Relaxed structures from a DFT study of Rh on Si's site at the 30° Shockley partial in Si (Fd-3m)

They can include metastable forms and reference structures, such as a clean host or a free molecule. Learned potentials proposed many of the starting structures, and made any amorphous part.

The defect in the dipole's cell (RhSi575, net moment 1 μB), relaxed in r2SCAN:
576
Lattice="20.5541 -18.8822 0.9265 19.5229 18.8822 -0.7957 0 0 15.3992" pbc="T T T"
Si 11.992 9.032 -0.317
Si 27.577 9.801 -0.252
Si 25.39 6.665 -0.165
Si 25.366 9.013 -0.179
Si 14.231 9.815 -0.2
Si 14.256 12.185 -0.179
Si 16.552 3.532 -0.08
Si 16.5 5.889 -0.148
Si 23.18 5.879 -0.116
Si 18.727 6.667 -0.118
Si 18.707 9.024 -0.135
Si 20.932 9.805 -0.13
Si 20.939 12.161 -0.103
Si 23.16 12.946 -0.129
Si 16.5 12.955 -0.115
Si 23.194 15.302 -0.065
Si 21.038 2.741 -0.031
Si 23.254 3.528 -0.046
Si 16.557 15.314 -0.042
Si 18.8 16.106 -0.017
Si 12.379 -0.414 0.141
Si 18.916 -0.397 0.086
Si 14.551 0.388 0.07
Si 21.122 0.387 0.069
Si 12.422 -2.783 0.266
Si 25.761 -2.741 0.257
Si 28.089 -6.656 0.405
Si 10.289 -6.042 0.435
Si 10.284 -3.732 0.436
Si 30.326 -3.432 0.449
Si 30.322 -5.827 0.507
Si 8.053 -6.745 0.562
Si 5.878 -2.778 0.672
Si 32.591 -2.691 0.827
Si 5.952 -0.396 0.849
Si 3.787 0.407 0.939
Si 39.549 -0.408 1.065
Si 37.358 0.399 1.116
Si 4.064 2.762 1.16
Si 6.333 3.529 1.242
Si 32.801 -0.338 1.282
Si 6.378 5.894 1.318
Si 33.196 3.613 1.369
Si 31.004 2.915 1.514
Si 33.147 5.948 1.465
Si 8.627 6.649 1.518
Si 28.728 6.664 1.632
Si 28.702 9.018 1.646
Si 10.875 9.845 1.58
Si 9.186 -0.628 1.717
Si 10.95 2.693 1.68
Si 13.136 5.88 1.682
Si 26.517 5.893 1.747
Si 15.356 9.033 1.738
Si 13.174 3.516 1.764
Si 26.622 3.549 1.838
Si 19.845 5.88 1.816
Si 15.367 6.67 1.761
Si 22.063 6.661 1.807
Si 22.04 9.014 1.791
Si 17.589 9.81 1.786
Si 24.256 9.794 1.755
Si 24.255 12.143 1.777
Si 17.606 12.17 1.813
Si 19.836 12.953 1.83
Si 24.485 0.392 1.949
Si 17.683 2.743 1.867
Si 24.399 2.746 1.882
Si 19.902 3.525 1.875
Si 19.886 15.31 1.901
Si 22.112 16.105 1.883
Si 15.597 -0.402 2.043
Si 22.277 -0.397 1.984
Si 28.826 -0.35 1.964
Si 11.246 0.366 2.037
Si 17.802 0.39 2.007
Si 17.964 -16.114 2.086
Si 20.19 -15.319 2.073
Si 20.241 -12.962 2.145
Si 20.18 -3.534 2.114
Si 15.725 -2.756 2.128
Si 22.398 -2.751 2.121
Si 15.831 -12.153 2.192
Si 22.472 -12.178 2.164
Si 15.826 -9.807 2.223
Si 22.489 -9.818 2.195
Si 18.041 -9.024 2.189
Si 24.721 -9.037 2.244
Si 18.017 -6.672 2.178
Si 24.712 -6.674 2.223
Si 13.57 -5.912 2.241
Si 20.234 -5.888 2.17
Si 13.527 -3.558 2.192
Si 26.908 -3.516 2.224
Si 11.389 -9.076 2.346
Si 26.943 -5.882 2.303
Si 9.17 -2.889 2.327
Si 29.131 -2.681 2.308
Si 30.863 0.694 2.271
Si 29.201 -9.849 2.403
Si 11.376 -6.736 2.369
Si 31.448 -6.653 2.464
Si 6.945 -5.965 2.501
Si 6.962 -3.625 2.546
Si 33.694 -5.891 2.66
Si 33.736 -3.521 2.734
Si 7.256 0.362 2.697
Si 36.009 -2.769 2.815
Si 2.716 -0.408 2.858
Si 0.525 0.398 2.909
Si 36.28 -0.414 3.034
Si 34.116 0.396 3.127
Si 7.478 2.704 3.15
Si 34.189 2.773 3.292
Rh 29.846 3.53 3.443
Si 32.003 6.662 3.407
Si 9.748 3.433 3.536
Si 9.753 5.825 3.477
Si 29.796 5.812 3.54
Si 11.992 9.033 3.533
Si 11.988 6.651 3.579
Si 14.229 9.82 3.65
Si 27.587 9.795 3.584
Si 14.319 2.735 3.73
Si 16.495 5.884 3.702
Si 23.186 5.88 3.73
Si 18.722 6.665 3.731
Si 25.399 6.666 3.68
Si 18.706 9.023 3.713
Si 25.371 9.016 3.668
Si 20.931 9.806 3.718
Si 14.249 12.191 3.672
Si 20.945 12.163 3.744
Si 23.168 12.948 3.717
Si 16.493 12.958 3.74
Si 21.034 2.74 3.807
Si 27.697 2.783 3.818
Si 16.545 3.526 3.77
Si 23.245 3.526 3.786
Si 16.544 15.318 3.816
Si 23.215 15.306 3.779
Si 18.786 16.107 3.838
Si 18.955 -0.398 3.923
Si 25.513 -0.402 3.926
Si 21.16 0.387 3.905
Si 27.683 0.407 3.867
Si 21.275 -16.116 3.991
Si 16.878 -15.311 4.036
Si 23.518 -15.322 4.018
Si 19.054 -2.753 4.029
Si 12.226 -0.432 4.046
Si 14.438 0.384 3.95
Si 16.917 -12.956 4.102
Si 23.577 -12.963 4.093
Si 19.138 -12.172 4.079
Si 19.146 -9.815 4.11
Si 21.37 -9.033 4.116
Si 21.351 -6.677 4.103
Si 16.898 -5.9 4.104
Si 23.576 -5.898 4.133
Si 16.846 -3.546 4.052
Si 23.525 -3.541 4.069
Si 12.415 -2.778 4.122
Si 25.746 -2.748 4.112
Si 25.819 -12.187 4.16
Si 12.494 -9.872 4.236
Si 25.844 -9.819 4.182
Si 14.702 -9.05 4.159
Si 14.686 -6.696 4.153
Si 28.084 -9.037 4.3
Si 28.092 -6.657 4.254
Si 10.245 -5.923 4.29
Si 10.226 -3.561 4.298
Si 30.341 -3.445 4.29
Si 8.049 -6.738 4.406
Si 30.329 -5.835 4.351
Si 5.919 -2.797 4.513
Si 6.132 -0.434 4.635
Si 32.618 -2.713 4.655
Si 3.924 0.389 4.743
Si 30.898 0.663 4.743
Si 32.959 -0.371 5.022
Si 39.488 -0.407 4.953
Si 37.295 0.399 5.016
Si 4.084 2.754 4.999
Si 6.347 3.518 5.075
Si 33.083 3.629 5.214
Si 6.386 5.887 5.159
Si 33.136 5.958 5.313
Si 30.853 2.913 5.389
Si 8.632 6.647 5.363
Si 10.875 9.846 5.43
Si 10.924 2.679 5.545
Si 13.127 5.87 5.535
Si 28.712 6.661 5.475
Si 28.696 9.014 5.488
Si 13.16 3.501 5.617
Si 26.499 5.892 5.607
Si 15.361 6.663 5.61
Si 15.355 9.027 5.585
Si 22.038 9.014 5.639
Si 17.589 9.806 5.634
Si 24.254 9.793 5.602
Si 24.251 12.141 5.63
Si 28.971 -0.356 5.708
Si 17.686 2.744 5.712
Si 24.325 2.738 5.734
Si 19.903 3.526 5.72
Si 26.517 3.543 5.685
Si 19.846 5.881 5.662
Si 22.063 6.661 5.652
Si 17.61 12.165 5.659
Si 19.84 12.951 5.676
Si 19.893 15.309 5.742
Si 22.122 16.105 5.723
Si 15.631 -0.403 5.848
Si 17.827 0.391 5.828
Si 24.436 0.387 5.847
Si 17.95 -16.114 5.945
Si 20.18 -15.318 5.929
Si 22.241 -0.406 5.864
Si 20.236 -12.961 5.998
Si 15.825 -12.155 6.041
Si 22.466 -12.174 6.017
Si 22.487 -9.814 6.045
Si 18.037 -9.027 6.04
Si 18.012 -6.675 6.032
Si 20.229 -5.893 6.022
Si 13.533 -3.563 6.039
Si 20.173 -3.539 5.967
Si 15.729 -2.758 5.969
Si 22.389 -2.757 5.975
Si 11.09 0.346 5.987
Si 15.821 -9.808 6.075
Si 24.721 -9.034 6.095
Si 24.715 -6.67 6.073
Si 13.573 -5.917 6.081
Si 26.949 -5.877 6.15
Si 26.918 -3.509 6.07
Si 29.155 -2.686 6.14
Si 11.386 -9.086 6.164
Si 11.378 -6.746 6.167
Si 29.202 -9.851 6.251
Si 31.444 -6.652 6.318
Si 9.144 -2.878 6.304
Si 6.938 -5.967 6.352
Si 6.944 -3.629 6.424
Si 33.688 -5.888 6.516
Si 33.726 -3.517 6.597
Si 7.092 0.391 6.649
Si 35.991 -2.76 6.675
Si 2.777 -0.407 6.654
Si 0.583 0.398 6.717
Si 36.144 -0.395 6.926
Si 9.142 -0.625 6.959
Si 33.934 0.427 7.035
Si 7.451 2.722 7.019
Si 34.123 2.789 7.135
Si 9.747 5.83 7.331
Si 32.025 6.714 7.265
Si 9.735 3.441 7.392
Si 29.827 3.56 7.409
Si 29.822 5.913 7.392
Si 11.985 6.651 7.43
Si 11.993 9.032 7.382
Si 27.574 9.801 7.421
Si 25.381 6.669 7.532
Si 25.363 9.016 7.518
Si 14.232 9.814 7.497
Si 14.257 12.183 7.516
Si 27.839 0.418 7.65
Si 14.332 2.736 7.576
Si 27.646 2.763 7.592
Si 16.552 3.533 7.618
Si 23.215 3.529 7.648
Si 16.5 5.89 7.551
Si 23.171 5.881 7.582
Si 18.726 6.667 7.58
Si 18.707 9.024 7.563
Si 20.931 9.805 7.568
Si 20.939 12.162 7.595
Si 23.159 12.946 7.568
Si 16.5 12.955 7.584
Si 23.194 15.302 7.633
Si 25.629 -0.398 7.744
Si 21.011 2.739 7.665
Si 16.558 15.314 7.655
Si 18.801 16.106 7.681
Si 21.288 -16.116 7.832
Si 12.38 -0.415 7.839
Si 18.912 -0.4 7.786
Si 14.551 0.388 7.768
Si 21.116 0.385 7.769
Si 16.839 -15.315 7.877
Si 23.53 -15.325 7.857
Si 23.582 -12.965 7.935
Si 19.13 -12.175 7.93
Si 16.839 -3.539 7.905
Si 23.53 -3.537 7.917
Si 19.047 -2.753 7.881
Si 16.906 -12.96 7.954
Si 25.825 -12.194 8.004
Si 19.144 -9.818 7.96
Si 25.846 -9.824 8.03
Si 14.706 -9.035 8.01
Si 21.368 -9.034 7.967
Si 14.681 -6.686 8.006
Si 21.353 -6.676 7.952
Si 16.892 -5.893 7.955
Si 23.58 -5.895 7.982
Si 12.422 -2.783 7.963
Si 25.756 -2.747 7.958
Si 12.492 -9.823 8.09
Si 28.084 -9.04 8.149
Si 28.088 -6.659 8.105
Si 10.289 -6.043 8.129
Si 10.284 -3.734 8.132
Si 30.328 -3.441 8.148
Si 8.052 -6.745 8.247
Si 30.323 -5.833 8.205
Si 5.878 -2.778 8.369
Si 32.598 -2.713 8.527
Si 5.952 -0.396 8.546
Si 3.788 0.407 8.637
Si 39.548 -0.407 8.762
Si 37.356 0.398 8.811
Si 4.068 2.762 8.856
Si 6.335 3.528 8.94
Si 32.817 -0.373 8.977
Si 6.378 5.893 9.017
Si 33.111 3.611 9.116
Si 33.133 5.949 9.17
Si 8.627 6.648 9.217
Si 28.696 6.724 9.311
Si 28.686 9.058 9.331
Si 10.876 9.843 9.279
Si 9.186 -0.629 9.415
Si 10.952 2.693 9.38
Si 30.908 2.87 9.354
Si 13.137 5.881 9.382
Si 26.503 5.898 9.446
Si 15.356 9.034 9.437
Si 13.176 3.517 9.464
Si 26.539 3.545 9.516
Si 19.842 5.881 9.516
Si 15.367 6.67 9.461
Si 22.059 6.663 9.507
Si 22.038 9.016 9.49
Si 17.59 9.81 9.485
Si 24.255 9.797 9.453
Si 24.255 12.145 9.476
Si 17.606 12.17 9.512
Si 19.837 12.952 9.53
Si 17.677 2.744 9.569
Si 24.343 2.744 9.569
Si 19.893 3.526 9.579
Si 19.887 15.309 9.599
Si 22.113 16.104 9.582
Si 15.596 -0.401 9.743
Si 22.27 -0.401 9.685
Si 28.825 -0.379 9.652
Si 11.246 0.365 9.736
Si 17.801 0.391 9.708
Si 24.475 0.39 9.651
Si 17.951 -16.115 9.774
Si 20.182 -15.32 9.765
Si 20.239 -12.963 9.843
Si 20.177 -3.536 9.814
Si 15.725 -2.755 9.828
Si 22.395 -2.754 9.821
Si 15.822 -12.157 9.896
Si 22.47 -12.18 9.863
Si 15.822 -9.809 9.924
Si 22.486 -9.82 9.894
Si 18.038 -9.027 9.888
Si 24.719 -9.041 9.943
Si 18.015 -6.674 9.877
Si 24.708 -6.679 9.923
Si 13.57 -5.907 9.94
Si 20.232 -5.891 9.869
Si 13.527 -3.554 9.891
Si 26.901 -3.527 9.923
Si 11.387 -9.066 10.044
Si 26.939 -5.89 10.002
Si 9.171 -2.89 10.024
Si 29.125 -2.705 10.005
Si 30.888 0.61 9.96
Si 29.201 -9.851 10.102
Si 11.375 -6.729 10.068
Si 31.45 -6.656 10.164
Si 6.945 -5.966 10.193
Si 6.963 -3.626 10.242
Si 33.699 -5.902 10.36
Si 33.744 -3.538 10.434
Si 7.256 0.361 10.396
Si 36.013 -2.773 10.515
Si 2.716 -0.409 10.556
Si 0.525 0.397 10.606
Si 36.289 -0.418 10.732
Si 34.125 0.384 10.823
Si 7.478 2.703 10.849
Si 34.204 2.765 10.985
Si 32.029 6.719 11.115
Si 9.748 3.432 11.236
Si 29.789 3.723 11.228
Si 9.754 5.824 11.177
Si 29.789 6.029 11.239
Si 11.992 9.033 11.234
Si 11.988 6.651 11.279
Si 27.58 9.814 11.284
Si 14.32 2.737 11.432
Si 27.655 2.771 11.433
Si 16.495 5.886 11.403
Si 23.182 5.882 11.43
Si 18.722 6.665 11.433
Si 25.393 6.674 11.38
Si 18.707 9.023 11.414
Si 25.368 9.023 11.368
Si 14.23 9.818 11.352
Si 20.932 9.805 11.419
Si 14.251 12.188 11.376
Si 20.946 12.163 11.444
Si 23.169 12.948 11.418
Si 16.495 12.955 11.44
Si 21.027 2.742 11.512
Si 16.546 3.527 11.475
Si 23.234 3.529 11.492
Si 16.547 15.315 11.516
Si 23.216 15.305 11.479
Si 18.788 16.105 11.538
Si 18.956 -0.396 11.624
Si 25.525 -0.398 11.622
Si 21.16 0.389 11.607
Si 27.697 0.403 11.551
Si 21.279 -16.117 11.68
Si 16.887 -15.313 11.729
Si 23.521 -15.323 11.712
Si 19.057 -2.75 11.729
Si 12.226 -0.43 11.747
Si 14.439 0.386 11.65
Si 16.92 -12.957 11.801
Si 23.577 -12.964 11.79
Si 19.139 -12.172 11.778
Si 19.147 -9.815 11.81
Si 21.37 -9.033 11.816
Si 21.351 -6.676 11.803
Si 16.903 -5.892 11.804
Si 23.576 -5.898 11.832
Si 16.849 -3.539 11.752
Si 23.525 -3.541 11.769
Si 12.415 -2.776 11.822
Si 25.745 -2.745 11.811
Si 25.819 -12.188 11.859
Si 12.509 -9.833 11.939
Si 25.844 -9.82 11.882
Si 14.714 -9.029 11.859
Si 14.693 -6.68 11.853
Si 28.084 -9.039 11.999
Si 28.092 -6.659 11.953
Si 10.245 -5.917 11.99
Si 10.225 -3.557 11.998
Si 30.344 -3.45 11.991
Si 8.045 -6.725 12.106
Si 30.33 -5.838 12.051
Si 5.921 -2.802 12.213
Si 6.132 -0.437 12.335
Si 32.629 -2.731 12.355
Si 3.924 0.387 12.442
Si 30.936 0.61 12.413
Si 32.988 -0.401 12.723
Si 39.493 -0.409 12.652
Si 37.301 0.396 12.715
Si 4.082 2.753 12.697
Si 6.346 3.518 12.774
Si 33.144 3.617 12.929
Si 6.386 5.887 12.858
Si 30.944 2.867 13.035
Si 33.146 5.953 13.012
Si 8.631 6.646 13.063
Si 10.874 9.846 13.131
Si 10.922 2.679 13.246
Si 13.127 5.87 13.235
Si 28.698 6.729 13.2
Si 28.688 9.061 13.202
Si 13.158 3.501 13.319
Si 26.504 5.9 13.301
Si 15.361 6.663 13.312
Si 15.355 9.027 13.287
Si 22.04 9.014 13.341
Si 17.589 9.806 13.335
Si 24.256 9.794 13.306
Si 24.251 12.142 13.332
Si 28.99 -0.353 13.402
Si 17.691 2.746 13.417
Si 24.352 2.747 13.424
Si 19.91 3.527 13.429
Si 26.55 3.548 13.362
Si 19.848 5.881 13.364
Si 22.065 6.661 13.355
Si 17.61 12.165 13.36
Si 19.841 12.951 13.377
Si 19.894 15.308 13.443
Si 22.123 16.105 13.423
Si 15.633 -0.4 13.548
Si 17.829 0.393 13.529
Si 24.446 0.393 13.544
Si 17.976 -16.118 13.629
Si 20.198 -15.318 13.62
Si 22.25 -0.401 13.562
Si 20.24 -12.96 13.695
Si 15.832 -12.153 13.74
Si 22.469 -12.173 13.715
Si 22.489 -9.813 13.745
Si 18.041 -9.024 13.74
Si 18.015 -6.672 13.731
Si 20.232 -5.89 13.722
Si 13.534 -3.557 13.74
Si 20.176 -3.536 13.667
Si 15.732 -2.754 13.67
Si 22.393 -2.753 13.675
Si 11.089 0.346 13.687
Si 15.826 -9.805 13.774
Si 24.722 -9.033 13.794
Si 24.716 -6.669 13.772
Si 13.577 -5.909 13.782
Si 26.95 -5.877 13.848
Si 26.919 -3.508 13.768
Si 29.154 -2.686 13.838
Si 11.39 -9.069 13.87
Si 11.38 -6.733 13.869
Si 29.202 -9.852 13.951
Si 31.444 -6.651 14.02
Si 9.144 -2.878 14.005
Si 6.939 -5.97 14.06
Si 6.945 -3.631 14.128
Si 33.689 -5.89 14.221
Si 33.727 -3.519 14.304
Si 7.09 0.39 14.35
Si 35.994 -2.763 14.375
Si 2.777 -0.407 14.355
Si 0.584 0.397 14.418
Si 36.154 -0.4 14.629
Si 9.141 -0.625 14.661
Si 33.948 0.423 14.736
Si 7.447 2.721 14.719
Si 34.211 2.779 14.811
Si 29.859 3.564 15.019
Si 9.746 5.83 15.031
Si 32.036 6.715 14.961
Si 9.732 3.441 15.092
Si 29.834 5.915 15.072
Si 11.984 6.651 15.13
Si 27.856 0.427 15.344
Si 14.332 2.736 15.277
Si 27.682 2.772 15.276
Si 25.643 -0.391 15.44
Si 21.29 -16.116 15.533
Si 16.898 -15.314 15.569
Si 23.531 -15.325 15.558
Si 16.918 -12.958 15.65
Si 23.583 -12.965 15.635
Si 19.138 -12.171 15.629
Si 16.842 -3.537 15.604
Si 23.535 -3.532 15.616
Si 19.05 -2.75 15.58
Si 25.825 -12.193 15.703
Si 19.149 -9.814 15.66
Si 25.846 -9.823 15.729
Si 14.71 -9.033 15.709
Si 21.373 -9.03 15.667
Si 14.684 -6.683 15.705
Si 21.357 -6.673 15.652
Si 16.894 -5.891 15.655
Si 23.584 -5.891 15.681
Si 12.497 -9.822 15.789
Si 28.084 -9.038 15.848
